Relaxed structures from a DFT study of B on Hf's site in HfO2 (P21/c)

They can include metastable forms and reference structures, such as a clean host or a free molecule. Learned potentials proposed many of the starting structures, and made any amorphous part.

A periodic cell (BHf47O96, charge +1, net moment 2 μB), relaxed in HSE06:
144
Lattice="-4.2489 10.3633 -5.2169 4.2489 10.3633 5.2169 11.0918 -5.1816 -5.2374" pbc="T T T"
Hf 7.719 5.399 -8.956
O 6.187 6.548 -7.947
O 6.447 3.931 -7.843
O 6.651 9.052 -7.729
O 8.539 0.981 -6.997
O 8.429 5.95 -7.005
O 3.368 6.067 -7.036
O 8.478 11.219 -7.034
Hf 5.093 10.151 -6.751
Hf 5.059 4.972 -6.643
Hf 2.188 7.569 -6.313
Hf 7.303 7.553 -6.326
O 9.061 3.187 -6.117
O 9.042 8.606 -6.07
O 9.017 -1.697 -6.019
B 8.479 1.946 -6.044
O 3.837 3.501 -5.994
O -1.198 8.646 -6.027
O 3.875 8.703 -6.014
O 10.849 -3.932 -5.352
O 10.852 6.424 -5.364
O 10.869 11.617 -5.384
O 5.589 1.233 -5.258
O 10.865 1.23 -5.34
O 0.625 6.448 -5.346
O 5.725 6.509 -5.342
O 0.632 11.626 -5.349
O 5.729 11.623 -5.346
O 1.099 9.109 -5.115
O 6.218 9.112 -5.128
O 6.076 4.038 -5.034
O 8.13 1.612 -4.733
O 8.059 6.874 -4.451
O 2.951 12.054 -4.454
O 2.941 6.897 -4.438
O -2.182 12.079 -4.404
O 8.024 12.076 -4.435
Hf 9.766 7.966 -4.167
Hf 9.78 13.065 -4.173
Hf 9.776 -2.382 -4.14
Hf 9.828 2.827 -4.069
Hf 4.634 2.883 -4.114
Hf -0.474 7.977 -4.141
Hf 4.648 7.999 -4.139
Hf -0.456 13.161 -4.136
Hf 4.657 13.172 -4.138
Hf 6.893 0.19 -3.708
Hf 12.004 0.206 -3.71
Hf 1.752 5.413 -3.707
Hf 6.856 5.406 -3.708
Hf 11.995 5.411 -3.711
Hf 1.757 10.574 -3.704
Hf 6.848 10.571 -3.707
Hf 11.963 10.594 -3.713
Hf 6.879 15.778 -3.695
O 8.588 -0.884 -3.414
O 3.439 4.324 -3.373
O 8.568 4.251 -3.438
O 8.552 9.441 -3.446
O -1.668 9.473 -3.411
O 3.454 9.482 -3.399
O 3.473 14.655 -3.404
O 8.673 14.656 -3.405
O 5.325 1.33 -2.76
O 10.349 11.567 -2.839
O 10.427 1.346 -2.738
O 0.19 6.503 -2.727
O 5.301 6.521 -2.728
O 10.415 6.497 -2.745
O 0.152 11.655 -2.719
O 5.291 11.696 -2.73
O 5.32 16.891 -2.747
O 5.815 -1.31 -2.528
O 0.684 3.836 -2.493
O 5.769 3.858 -2.462
O 10.904 3.854 -2.498
O 0.656 9.018 -2.496
O 5.772 9.034 -2.51
O 10.914 8.996 -2.53
O 0.673 14.186 -2.503
O 5.799 14.216 -2.504
O 7.688 0.979 -1.936
O 2.511 0.867 -1.814
O 2.493 6.069 -1.803
O 7.625 6.053 -1.82
O 12.735 6.059 -1.828
O 7.615 11.237 -1.841
O 2.495 11.254 -1.825
O 2.516 16.422 -1.828
Hf -0.914 10.131 -1.552
Hf 9.341 10.142 -1.628
Hf 4.223 -0.215 -1.54
Hf -0.829 4.913 -1.515
Hf 4.212 4.977 -1.505
Hf 9.331 4.98 -1.526
Hf 4.207 10.152 -1.527
Hf -0.887 15.318 -1.536
Hf 4.22 15.325 -1.528
Hf 1.341 2.357 -1.087
Hf 6.448 2.39 -1.097
Hf 11.561 2.372 -1.091
Hf 1.326 7.551 -1.087
Hf 6.443 7.561 -1.102
Hf 11.565 7.555 -1.107
Hf 1.321 12.738 -1.086
Hf 6.434 12.727 -1.088
Hf 1.339 17.922 -1.105
O 13.273 3.445 -0.822
O 3.044 3.458 -0.794
O 8.159 3.485 -0.795
O 8.161 8.641 -0.831
O 3.018 8.665 -0.79
O 3.026 13.845 -0.783
O 4.872 6.449 -0.117
O 10.002 6.443 -0.126
O 4.859 11.626 -0.113
O 0.257 3.904 0.113
O 5.355 3.926 0.119
O 10.485 3.933 0.114
O 0.169 9.106 0.127
O 5.351 9.11 0.097
O 10.466 9.143 0.074
O 0.235 14.305 0.115
O 5.335 14.295 0.117
O 0.254 19.453 0.098
O 2.059 6.916 0.811
O 7.194 6.895 0.78
O 12.308 6.896 0.787
O 2.062 12.09 0.802
O 7.192 12.067 0.785
O 2.075 17.244 0.784
Hf 8.895 8.001 1.049
Hf 3.789 7.989 1.081
Hf 3.777 13.178 1.089
Hf 6.016 5.399 1.515
Hf 6.006 10.58 1.51
O 2.624 4.314 1.792
O 2.601 9.489 1.81
O 7.724 9.483 1.8
O 2.591 14.673 1.865
O 4.447 6.506 2.483
O 4.444 11.695 2.495
O 4.918 9.025 2.706
Hf 3.357 10.131 3.696

A periodic cell (BHf47O96, net moment 1 μB), relaxed in HSE06:
144
Lattice="-4.2489 10.3633 -5.2169 4.2489 10.3633 5.2169 11.0918 -5.1816 -5.2374" pbc="T T T"
Hf 7.715 5.404 -8.958
O 6.447 3.939 -7.851
O 6.186 6.556 -7.95
O 6.646 9.061 -7.731
O 8.533 0.978 -6.985
O 8.426 5.953 -7.002
O 3.362 6.062 -7.034
O 8.483 11.221 -7.039
Hf 5.067 10.161 -6.777
Hf 5.059 4.967 -6.644
Hf 2.183 7.57 -6.318
Hf 7.298 7.562 -6.326
O 9.062 3.188 -6.122
O 9.039 8.614 -6.065
O 9.032 -1.713 -6.035
B 8.478 1.945 -6.029
O 3.85 3.473 -6.021
O -1.196 8.635 -6.024
O 3.869 8.708 -6.021
O 10.852 -3.936 -5.355
O 0.628 6.446 -5.351
O 10.847 6.422 -5.356
O 5.719 6.518 -5.351
O 5.726 11.624 -5.355
O 10.874 11.618 -5.401
O 10.878 1.229 -5.348
O 0.622 11.62 -5.312
O 5.586 1.148 -5.194
O 6.084 4.052 -5.051
O 1.099 9.107 -5.111
O 6.215 9.116 -5.13
O 8.173 1.618 -4.711
O 2.955 12.043 -4.456
O 2.944 6.9 -4.444
O 8.05 6.888 -4.447
O -2.186 12.088 -4.397
O 8.02 12.083 -4.436
Hf 4.689 2.782 -4.179
Hf 9.782 13.065 -4.177
Hf 9.759 -2.368 -4.14
Hf 9.831 2.83 -4.072
Hf -0.474 7.969 -4.139
Hf 4.653 8.005 -4.146
Hf 9.746 7.996 -4.139
Hf -0.457 13.161 -4.137
Hf 4.66 13.164 -4.144
Hf 6.823 0.222 -3.753
Hf 12.003 0.206 -3.714
Hf 1.787 5.392 -3.712
Hf 6.85 5.402 -3.718
Hf 11.99 5.415 -3.709
Hf 1.751 10.574 -3.696
Hf 6.869 10.564 -3.697
Hf 11.951 10.595 -3.709
Hf 6.878 15.776 -3.7
O 8.577 -0.873 -3.436
O 3.471 4.301 -3.401
O 8.581 4.268 -3.449
O -1.666 9.478 -3.415
O 3.451 9.481 -3.401
O 8.558 9.462 -3.43
O 3.47 14.652 -3.41
O 8.674 14.656 -3.412
O 10.344 11.574 -2.874
O 5.307 1.343 -2.67
O 10.438 1.353 -2.743
O 0.203 6.497 -2.732
O 5.308 6.523 -2.738
O 10.414 6.516 -2.739
O 0.146 11.658 -2.705
O 5.289 11.694 -2.731
O 5.32 16.89 -2.748
O 5.796 -1.305 -2.525
O 0.688 3.833 -2.497
O 5.8 3.848 -2.483
O 10.906 3.861 -2.496
O 0.654 9.016 -2.494
O 5.771 9.034 -2.511
O 10.919 9.026 -2.506
O 0.672 14.185 -2.504
O 5.793 14.215 -2.507
O 7.685 0.996 -1.963
O 2.492 0.851 -1.795
O 12.732 6.05 -1.83
O 2.508 6.057 -1.813
O 7.629 6.058 -1.822
O 7.604 11.238 -1.821
O 2.489 11.253 -1.82
O 2.514 16.421 -1.835
Hf 4.22 -0.209 -1.529
Hf -0.829 4.914 -1.52
Hf 4.227 4.954 -1.54
Hf 9.328 4.979 -1.527
Hf -0.919 10.131 -1.546
Hf 4.209 10.153 -1.53
Hf 9.381 10.231 -1.523
Hf -0.888 15.318 -1.538
Hf 4.217 15.325 -1.533
Hf 1.337 2.358 -1.087
Hf 6.442 2.382 -1.097
Hf 11.557 2.37 -1.092
Hf 1.333 7.541 -1.097
Hf 6.461 7.57 -1.104
Hf 11.554 7.564 -1.106
Hf 1.31 12.736 -1.078
Hf 6.425 12.728 -1.085
Hf 1.34 17.923 -1.109
O 13.274 3.44 -0.832
O 3.047 3.453 -0.798
O 8.163 3.485 -0.798
O 3.022 8.658 -0.8
O 8.172 8.664 -0.815
O 3.018 13.848 -0.785
O 4.883 6.445 -0.133
O 9.997 6.426 -0.122
O 4.836 11.624 -0.118
O 0.258 3.907 0.111
O 5.355 3.922 0.111
O 10.49 3.925 0.115
O 0.177 9.104 0.123
O 5.352 9.114 0.095
O 10.51 9.065 0.093
O 0.228 14.305 0.121
O 5.329 14.297 0.109
O 0.256 19.453 0.095
O 2.066 6.911 0.803
O 7.196 6.896 0.779
O 12.315 6.881 0.783
O 2.057 12.096 0.806
O 7.137 12.103 0.81
O 2.072 17.243 0.787
Hf 3.793 7.987 1.072
Hf 8.897 8.009 1.052
Hf 3.775 13.18 1.087
Hf 6.016 5.4 1.501
Hf 6.004 10.586 1.512
O 2.621 4.314 1.792
O 2.603 9.491 1.797
O 7.716 9.488 1.809
O 2.593 14.678 1.862
O 4.449 6.503 2.469
O 4.436 11.696 2.494
O 4.913 9.02 2.703
Hf 3.353 10.133 3.691

A periodic cell (BHf47O96, charge -1), relaxed in HSE06:
144
Lattice="-4.2489 10.3633 -5.2169 4.2489 10.3633 5.2169 11.0918 -5.1816 -5.2374" pbc="T T T"
Hf 7.694 5.341 -8.916
O 6.185 6.567 -7.951
O 6.57 3.947 -7.865
O 6.649 9.066 -7.731
O 8.533 0.99 -6.987
O 8.456 5.977 -6.994
O 3.385 6.074 -7.044
O 8.49 11.239 -7.043
Hf 5.072 10.166 -6.778
Hf 5.126 4.905 -6.75
Hf 2.201 7.551 -6.328
Hf 7.298 7.559 -6.327
O 9.088 3.191 -6.118
O 9.035 8.631 -6.054
O 9.028 -1.709 -6.037
B 8.479 1.96 -6.033
O 3.865 3.46 -6.03
O -1.191 8.628 -6.03
O 3.874 8.712 -6.024
O 10.855 6.425 -5.355
O 5.732 6.502 -5.368
O 5.726 11.627 -5.356
O 10.874 11.629 -5.388
O 10.843 -3.945 -5.347
O 10.883 1.228 -5.347
O 0.633 6.442 -5.347
O 0.617 11.617 -5.312
O 5.584 1.143 -5.19
O 6.088 4.042 -5.058
O 1.103 9.107 -5.113
O 6.219 9.119 -5.133
O 8.171 1.629 -4.715
O 2.952 12.037 -4.463
O 2.944 6.902 -4.442
O 8.053 6.888 -4.446
O -2.193 12.091 -4.391
O 8.037 12.074 -4.434
Hf 4.693 2.791 -4.191
Hf 4.663 7.996 -4.158
Hf 9.758 -2.374 -4.143
Hf 9.838 2.832 -4.07
Hf -0.465 7.971 -4.143
Hf 9.746 8.001 -4.138
Hf -0.476 13.153 -4.131
Hf 4.65 13.166 -4.146
Hf 9.793 13.169 -4.1
Hf 6.823 0.223 -3.753
Hf 12.003 0.209 -3.71
Hf 1.789 5.393 -3.711
Hf 6.842 5.398 -3.738
Hf 11.991 5.418 -3.706
Hf 1.754 10.569 -3.698
Hf 6.881 10.576 -3.705
Hf 11.934 10.619 -3.706
Hf 6.88 15.757 -3.689
O 8.583 4.268 -3.453
O 8.581 -0.868 -3.44
O 3.466 4.297 -3.398
O -1.623 9.496 -3.423
O 3.458 9.478 -3.406
O 8.553 9.452 -3.42
O 3.452 14.648 -3.411
O 8.495 14.6 -3.396
O 10.324 11.577 -2.866
O 5.306 1.341 -2.671
O 10.442 1.357 -2.74
O 0.207 6.499 -2.729
O 5.304 6.516 -2.747
O 10.414 6.517 -2.742
O 0.16 11.661 -2.702
O 5.292 11.692 -2.738
O 5.298 16.892 -2.733
O 5.802 -1.307 -2.527
O 0.684 3.833 -2.491
O 5.797 3.848 -2.486
O 10.91 3.865 -2.492
O 0.674 9.015 -2.49
O 5.773 9.026 -2.515
O 10.918 9.031 -2.504
O 0.666 14.19 -2.496
O 5.753 14.211 -2.497
O 7.685 0.998 -1.965
O 2.494 0.848 -1.796
O 2.511 6.059 -1.813
O 7.623 6.056 -1.829
O 12.738 6.062 -1.839
O 7.596 11.23 -1.816
O 2.499 11.257 -1.824
O 2.501 16.416 -1.833
Hf 4.223 -0.216 -1.529
Hf -0.833 4.914 -1.522
Hf 4.227 4.95 -1.54
Hf 9.322 4.976 -1.527
Hf -0.911 10.133 -1.547
Hf 4.218 10.153 -1.538
Hf 9.38 10.234 -1.524
Hf -0.886 15.332 -1.523
Hf 4.209 15.331 -1.531
Hf 1.336 2.346 -1.067
Hf 6.432 2.38 -1.099
Hf 11.576 2.379 -1.065
Hf 1.336 7.541 -1.096
Hf 6.465 7.568 -1.109
Hf 11.549 7.561 -1.104
Hf 1.313 12.738 -1.079
Hf 6.431 12.736 -1.09
Hf 1.33 17.923 -1.105
O 3.041 3.454 -0.797
O 8.141 3.49 -0.801
O 13.27 3.48 -0.797
O 3.026 8.662 -0.801
O 8.17 8.66 -0.813
O 3.016 13.85 -0.78
O 4.881 6.445 -0.137
O 9.985 6.433 -0.134
O 4.838 11.626 -0.121
O 0.253 3.907 0.113
O 5.346 3.92 0.112
O 10.451 3.924 0.103
O 0.19 9.106 0.128
O 5.355 9.117 0.091
O 10.509 9.065 0.094
O 0.229 14.309 0.127
O 5.329 14.297 0.115
O 0.269 19.454 0.065
O 2.072 6.91 0.8
O 7.19 6.894 0.78
O 12.312 6.881 0.773
O 2.064 12.093 0.804
O 7.136 12.107 0.807
O 2.078 17.251 0.79
Hf 3.796 7.992 1.069
Hf 8.9 8.001 1.054
Hf 3.776 13.186 1.092
Hf 6.006 5.398 1.502
Hf 6.008 10.591 1.508
O 2.621 4.32 1.799
O 2.599 9.484 1.801
O 7.719 9.488 1.806
O 2.589 14.685 1.861
O 4.442 6.508 2.47
O 4.439 11.697 2.494
O 4.915 9.02 2.693
Hf 3.358 10.137 3.69
